Relaxed surfaces of Nb12S32Sc2Pd7Se8Mo8 (R3m)

Miller indices refer to the conventional cell with roughly a = 6.7 Å, c = 100.3 Å. A slab's termination, or an adsorbate's site, needn't be the most stable one. Unless it was free, the lattice is the bulk crystal's, which may come from another functional.

A (0001) slab (8 Mo, 12 Nb, 7 Pd, 32 S, 2 Sc and 8 Se atoms), relaxed in r2SCAN with the first 45 atoms held:
69
Lattice="6.6795 0 0 -3.3397 5.7846 0 0 0 45.0152" pbc="T T F"
Pd 3.34 0.131 12.781
Pd 1.783 2.827 12.781
Pd 4.896 2.827 12.781
S 0 3.856 14.144
S 1.609 0.929 14.253
S 5.071 0.929 14.253
S 3.34 3.927 14.253
Nb 0 0 15.801
Nb -1.65 2.904 15.754
Nb 1.65 2.904 15.754
Nb 0 5.762 15.754
S 0 3.856 17.305
S 1.691 0.976 17.363
S 4.989 0.976 17.363
S 3.34 3.832 17.363
Sc 0 0 19.043
S 0 1.942 20.703
S 3.34 1.928 20.687
S -1.658 4.814 20.703
S 1.658 4.814 20.703
Nb 0 0 22.268
Nb 3.34 0.062 22.268
Nb 1.724 2.861 22.268
Nb 4.956 2.861 22.268
S 0 1.941 23.833
S -1.658 4.814 23.833
S 1.658 4.814 23.833
S 3.34 1.928 23.851
Sc 0 0 25.478
S 1.678 0.969 27.189
S 5.002 0.969 27.189
S 3.34 3.847 27.189
S 0 3.856 27.195
Nb 0 0 28.776
Nb -1.633 2.914 28.771
Nb 1.633 2.914 28.771
Nb 0 5.742 28.771
S 1.667 0.962 30.277
S 5.013 0.962 30.277
S 3.34 3.86 30.277
S 0 3.856 30.369
Pd 0 0 31.774
Pd 3.34 0.099 31.784
Pd 1.756 2.843 31.784
Pd 4.924 2.843 31.784
S 0 0 7.448
S 3.34 0.002 7.463
S 1.671 2.892 7.463
S 5.008 2.892 7.463
Mo 1.661 0.959 8.96
Mo 5.019 0.959 8.96
Mo 0 3.856 8.958
Mo 3.34 3.867 8.96
S 0 0 10.473
S -1.667 2.894 10.473
S 1.667 2.894 10.473
S 0 5.781 10.473
Se 0 0 34.263
Se 3.34 0.002 34.268
Se 1.672 2.891 34.268
Se 5.008 2.891 34.268
Mo 1.667 0.962 35.918
Mo 5.012 0.962 35.918
Mo 0 3.856 35.916
Mo 3.34 3.86 35.918
Se 0 0 37.566
Se 3.34 0 37.561
Se -1.67 2.892 37.561
Se 1.67 2.892 37.561

A (0001) slab (8 Mo, 12 Nb, 7 Pd, 32 S, 2 Sc and 8 Se atoms), relaxed in RPBE with the first 45 atoms held:
69
Lattice="6.6795 0 0 -3.3397 5.7846 0 0 0 45.1461" pbc="T T F"
Pd 3.34 0.138 12.813
Pd 1.789 2.823 12.813
Pd 4.89 2.823 12.813
S 0 3.856 14.195
S 1.6 0.924 14.304
S 5.079 0.924 14.304
S 3.34 3.937 14.304
Nb -1.652 2.902 15.811
Nb 1.652 2.902 15.811
Nb 0 5.764 15.811
Nb 0 0 15.872
S 1.7 0.982 17.431
S 4.979 0.982 17.431
S 3.34 3.821 17.431
S 0 3.856 17.372
Sc 0 0 19.1
S 0 1.949 20.748
S 3.34 1.928 20.725
S -1.652 4.81 20.748
S 1.652 4.81 20.748
Nb 0 0 22.32
Nb 3.34 0.061 22.32
Nb 1.723 2.862 22.32
Nb 4.957 2.862 22.32
S 0 1.949 23.892
S 3.34 1.928 23.918
S -1.652 4.81 23.892
S 1.652 4.81 23.892
Sc 0 0 25.526
S 1.686 0.973 27.226
S 4.994 0.973 27.226
S 3.34 3.838 27.226
S 0 3.856 27.225
Nb 0 0 28.812
Nb -1.631 2.915 28.815
Nb 1.631 2.915 28.815
Nb 0 5.739 28.815
S 1.665 0.961 30.326
S 5.014 0.961 30.326
S 3.34 3.862 30.326
S 0 3.856 30.424
Pd 0 0 31.85
Pd 3.34 0.103 31.861
Pd 1.759 2.841 31.861
Pd 4.92 2.841 31.861
S 0 0 7.38
S 3.34 0 7.398
S -1.67 2.892 7.398
S 1.67 2.892 7.398
Mo 1.663 0.96 8.912
Mo 5.016 0.96 8.912
Mo 0 3.856 8.915
Mo 3.34 3.864 8.912
S 0 0 10.431
S -1.669 2.893 10.452
S 1.669 2.893 10.452
S 0 5.784 10.452
Se 0 0 34.405
Se 3.34 0.003 34.409
Se 1.672 2.891 34.409
Se 5.007 2.891 34.409
Mo 1.667 0.962 36.087
Mo 5.012 0.962 36.087
Mo 0 3.856 36.085
Mo 3.34 3.86 36.087
Se 0 0 37.763
Se 3.34 0 37.757
Se -1.67 2.892 37.757
Se 1.67 2.892 37.757

A (0001) slab (8 Mo, 12 Nb, 7 Pd, 32 S, 2 Sc and 8 Se atoms), relaxed in RPBE with the first 33 atoms held:
69
Lattice="6.6795 0 0 -3.3397 5.7846 0 0 0 45.1461" pbc="T T F"
Se 0 0 6.133
Se 3.34 0 6.139
Se -1.67 2.892 6.139
Se 1.67 2.892 6.139
Mo 1.667 0.962 7.809
Mo 5.012 0.962 7.809
Mo 0 3.856 7.811
Mo 3.34 3.86 7.809
Se 0 0 9.491
Se 3.34 0.003 9.487
Se 1.672 2.891 9.487
Se 5.007 2.891 9.487
Pd 0 0 12.046
Pd 3.34 0.103 12.035
Pd 1.759 2.841 12.035
Pd 4.92 2.841 12.035
S 0 3.856 13.472
S 1.665 0.961 13.57
S 5.014 0.961 13.57
S 3.34 3.862 13.57
Nb 0 0 15.084
Nb -1.631 2.915 15.081
Nb 1.631 2.915 15.081
Nb 0 5.739 15.081
S 1.686 0.973 16.67
S 4.994 0.973 16.67
S 3.34 3.838 16.67
S 0 3.856 16.671
Sc 0 0 18.37
S 0 1.949 20.004
S 3.34 1.928 19.978
S -1.652 4.81 20.004
S 1.652 4.81 20.004
Nb 0 0 21.59
Nb 3.34 0.06 21.588
Nb 1.722 2.862 21.588
Nb 4.958 2.862 21.588
S 0 1.939 23.175
S 3.34 1.928 23.184
S -1.661 4.815 23.175
S 1.661 4.815 23.175
Sc 0 0 24.884
S 1.69 0.976 26.636
S 4.989 0.976 26.636
S 3.34 3.833 26.636
S 0 3.856 26.713
Nb 0 0 28.208
Nb -1.656 2.9 28.271
Nb 1.656 2.9 28.271
Nb 0 5.769 28.271
S 1.604 0.926 29.784
S 5.075 0.926 29.784
S 3.34 3.932 29.784
S 0 3.856 29.889
Pd 3.34 0.13 31.305
Pd 1.782 2.827 31.305
Pd 4.897 2.827 31.305
S 0 0 33.681
S -1.668 2.893 33.659
S 1.668 2.893 33.659
S 0 5.783 33.659
Mo 1.663 0.96 35.2
Mo 5.016 0.96 35.2
Mo 0 3.856 35.198
Mo 3.34 3.864 35.2
S 0 0 36.732
S 3.34 0 36.714
S -1.67 2.892 36.714
S 1.67 2.892 36.714

A (0001) slab with O added as an adsorbate (8 Mo, 12 Nb, 1 O, 7 Pd, 32 S, 2 Sc and 8 Se atoms), relaxed in RPBE with the first 33 atoms held:
70
Lattice="6.6795 0 0 -3.3397 5.7846 0 0 0 45.1461" pbc="T T F"
Se 0 0 6.133
Se 3.34 0 6.139
Se -1.67 2.892 6.139
Se 1.67 2.892 6.139
Mo 1.667 0.962 7.809
Mo 5.012 0.962 7.809
Mo 0 3.856 7.811
Mo 3.34 3.86 7.809
Se 0 0 9.491
Se 3.34 0.003 9.487
Se 1.672 2.891 9.487
Se 5.007 2.891 9.487
Pd 0 0 12.046
Pd 3.34 0.103 12.035
Pd 1.759 2.841 12.035
Pd 4.92 2.841 12.035
S 0 3.856 13.472
S 1.665 0.961 13.57
S 5.014 0.961 13.57
S 3.34 3.862 13.57
Nb 0 0 15.084
Nb -1.631 2.915 15.081
Nb 1.631 2.915 15.081
Nb 0 5.739 15.081
S 1.686 0.973 16.67
S 4.994 0.973 16.67
S 3.34 3.838 16.67
S 0 3.856 16.671
Sc 0 0 18.37
S 0 1.949 20.004
S 3.34 1.928 19.978
S -1.652 4.81 20.004
S 1.652 4.81 20.004
Nb 0 0 21.591
Nb 3.34 0.059 21.589
Nb 1.721 2.863 21.589
Nb 4.958 2.863 21.589
S 0 1.939 23.176
S 3.34 1.928 23.186
S -1.661 4.815 23.176
S 1.661 4.815 23.176
Sc 0 0 24.886
S 1.69 0.976 26.638
S 4.989 0.976 26.638
S 3.34 3.833 26.638
S 0 3.856 26.714
Nb 0 0 28.209
Nb -1.656 2.9 28.273
Nb 1.656 2.9 28.273
Nb 0 5.769 28.273
S 1.604 0.926 29.787
S 5.075 0.926 29.787
S 3.34 3.932 29.787
S 0 3.856 29.89
Pd 3.34 0.13 31.31
Pd 1.783 2.827 31.31
Pd 4.897 2.827 31.31
S 0 0 33.732
S -1.66 2.898 33.663
S 1.66 2.898 33.663
S 0 5.773 33.663
Mo 1.696 0.979 35.206
Mo 4.984 0.979 35.206
Mo 3.34 3.827 35.206
Mo 0 3.856 35.22
S 0 0 36.666
S 3.34 0.005 36.738
S 1.674 2.89 36.738
S 5.006 2.89 36.738
O 0 0 38.157

A (0001) slab with O2H added as an adsorbate (1 H, 8 Mo, 12 Nb, 2 O, 7 Pd, 32 S, 2 Sc and 8 Se atoms), relaxed in RPBE with the first 36 atoms held:
72
Lattice="6.6795 0 0 -3.3397 5.7846 0 0 0 45.1461" pbc="T T F"
S 0 0 6.13
S 3.34 0 6.148
S -1.67 2.892 6.148
S 1.67 2.892 6.148
Mo 1.663 0.96 7.662
Mo 5.016 0.96 7.662
Mo 0 3.856 7.665
Mo 3.34 3.864 7.662
S 0 0 9.181
S -1.669 2.893 9.202
S 1.669 2.893 9.202
S 0 5.784 9.202
Pd 3.34 0.138 11.563
Pd 1.789 2.823 11.563
Pd 4.89 2.823 11.563
S 0 3.856 12.945
S 1.6 0.924 13.054
S 5.079 0.924 13.054
S 3.34 3.937 13.054
Nb 0 0 14.622
Nb -1.652 2.902 14.561
Nb 1.652 2.902 14.561
Nb 0 5.764 14.561
S 0 3.856 16.122
S 1.7 0.982 16.181
S 4.979 0.982 16.181
S 3.34 3.821 16.181
Sc 0 0 17.85
S 0 1.949 19.498
S 3.34 1.928 19.475
S -1.652 4.81 19.498
S 1.652 4.81 19.498
Nb 0 0 21.07
Nb 3.34 0.061 21.07
Nb 1.723 2.862 21.07
Nb 4.957 2.862 21.07
S 0 1.938 22.658
S 3.34 1.928 22.671
S -1.661 4.816 22.658
S 1.661 4.816 22.658
Sc 0 0.001 24.354
S 1.674 0.968 26.138
S 5.007 0.968 26.137
S 3.34 3.849 26.14
S 0.001 3.852 26.15
Nb -1.635 2.917 27.743
Nb 1.637 2.916 27.745
Nb 0 5.739 27.734
Nb 3.341 5.779 27.74
S 5.01 0.961 29.249
S 1.67 0.96 29.255
S 3.341 3.864 29.283
S 0 3.862 29.354
Pd -0.008 0.055 30.806
Pd 3.348 0.115 30.821
Pd 1.731 2.819 30.821
Pd 4.951 2.811 30.822
Se 0.002 0.005 33.369
Se 3.341 0.008 33.367
Se -1.671 2.894 33.369
Se 1.674 2.894 33.369
Mo 1.673 0.968 35.042
Mo 5.01 0.967 35.042
Mo 0.002 3.862 35.032
Mo 3.341 3.861 35.041
Se 0.002 0.004 36.718
Se 3.342 0.003 36.716
Se -1.665 2.899 36.713
Se 1.669 2.898 36.714
O 3.401 1.537 39.561
O 2.26 1.346 40.304
H 2.476 0.575 40.875

A (0001) slab with O2H added as an adsorbate (1 H, 8 Mo, 12 Nb, 2 O, 7 Pd, 32 S, 2 Sc and 8 Se atoms), relaxed in RPBE with the first 33 atoms held:
72
Lattice="6.6795 0 0 -3.3397 5.7846 0 0 0 45.1461" pbc="T T F"
Se 0 0 6.133
Se 3.34 0 6.139
Se -1.67 2.892 6.139
Se 1.67 2.892 6.139
Mo 1.667 0.962 7.809
Mo 5.012 0.962 7.809
Mo 0 3.856 7.811
Mo 3.34 3.86 7.809
Se 0 0 9.491
Se 3.34 0.003 9.487
Se 1.672 2.891 9.487
Se 5.007 2.891 9.487
Pd 0 0 12.046
Pd 3.34 0.103 12.035
Pd 1.759 2.841 12.035
Pd 4.92 2.841 12.035
S 0 3.856 13.472
S 1.665 0.961 13.57
S 5.014 0.961 13.57
S 3.34 3.862 13.57
Nb 0 0 15.084
Nb -1.631 2.915 15.081
Nb 1.631 2.915 15.081
Nb 0 5.739 15.081
S 1.686 0.973 16.67
S 4.994 0.973 16.67
S 3.34 3.838 16.67
S 0 3.856 16.671
Sc 0 0 18.37
S 0 1.949 20.004
S 3.34 1.928 19.978
S -1.652 4.81 20.004
S 1.652 4.81 20.004
Nb 0 0 21.591
Nb 3.34 0.059 21.589
Nb 1.721 2.863 21.589
Nb 4.958 2.863 21.589
S 0 1.939 23.176
S 3.34 1.928 23.186
S -1.661 4.816 23.176
S 1.661 4.815 23.176
Sc -0.001 0.001 24.887
S 1.688 0.978 26.639
S 4.987 0.978 26.639
S 3.338 3.835 26.639
S -0.002 3.858 26.716
Nb 6.677 0.002 28.211
Nb -1.659 2.902 28.275
Nb 1.655 2.902 28.275
Nb -0.002 5.771 28.275
S 1.602 0.928 29.788
S 5.073 0.928 29.788
S 3.338 3.934 29.788
S -0.002 3.858 29.892
Pd 3.337 0.128 31.304
Pd 1.777 2.831 31.304
Pd 4.897 2.831 31.304
S 6.677 0.001 33.682
S -1.671 2.896 33.665
S 1.665 2.895 33.666
S -0.004 5.784 33.664
Mo 1.66 0.961 35.202
Mo 5.013 0.962 35.199
Mo -0.004 3.859 35.201
Mo 3.337 3.867 35.203
S 3.337 0.002 36.718
S 6.675 0.003 36.737
S 1.666 2.894 36.719
S 5.006 2.893 36.718
O -1.325 4.885 39.908
O 2.217 0.035 40.875
H 1.379 0.556 40.897

A (0001) slab (8 Mo, 12 Nb, 7 Pd, 32 S, 2 Sc and 8 Se atoms), relaxed in RPBE with the first 36 atoms held:
69
Lattice="6.6795 0 0 -3.3397 5.7846 0 0 0 45.1461" pbc="T T F"
S 0 0 6.13
S 3.34 0 6.148
S -1.67 2.892 6.148
S 1.67 2.892 6.148
Mo 1.663 0.96 7.662
Mo 5.016 0.96 7.662
Mo 0 3.856 7.665
Mo 3.34 3.864 7.662
S 0 0 9.181
S -1.669 2.893 9.202
S 1.669 2.893 9.202
S 0 5.784 9.202
Pd 3.34 0.138 11.563
Pd 1.789 2.823 11.563
Pd 4.89 2.823 11.563
S 0 3.856 12.945
S 1.6 0.924 13.054
S 5.079 0.924 13.054
S 3.34 3.937 13.054
Nb 0 0 14.622
Nb -1.652 2.902 14.561
Nb 1.652 2.902 14.561
Nb 0 5.764 14.561
S 0 3.856 16.122
S 1.7 0.982 16.181
S 4.979 0.982 16.181
S 3.34 3.821 16.181
Sc 0 0 17.85
S 0 1.949 19.498
S 3.34 1.928 19.475
S -1.652 4.81 19.498
S 1.652 4.81 19.498
Nb 0 0 21.07
Nb 3.34 0.061 21.07
Nb 1.723 2.862 21.07
Nb 4.957 2.862 21.07
S 0 1.938 22.658
S 3.34 1.928 22.671
S -1.661 4.815 22.658
S 1.661 4.816 22.658
Sc 0 0 24.355
S 1.675 0.966 26.137
S 5.004 0.966 26.137
S 3.339 3.847 26.137
S 0 3.852 26.15
Nb -1.635 2.913 27.74
Nb 1.635 2.913 27.741
Nb -0.001 5.738 27.735
Nb 3.34 5.779 27.735
S 1.666 0.958 29.259
S 5.011 0.958 29.254
S 3.341 3.862 29.274
S -0.001 3.857 29.354
Pd -0.008 0.03 30.813
Pd 3.345 0.112 30.831
Pd 1.747 2.824 30.83
Pd 4.933 2.816 30.83
Se 3.339 0.002 33.368
Se 6.678 0 33.365
Se 1.671 2.891 33.369
Se 5.007 2.89 33.369
Mo 1.666 0.962 35.046
Mo 5.011 0.962 35.046
Mo -0.001 3.857 35.045
Mo 3.339 3.859 35.046
Se 3.339 0 36.718
Se 6.679 0 36.722
Se 1.669 2.892 36.717
Se 5.009 2.892 36.717
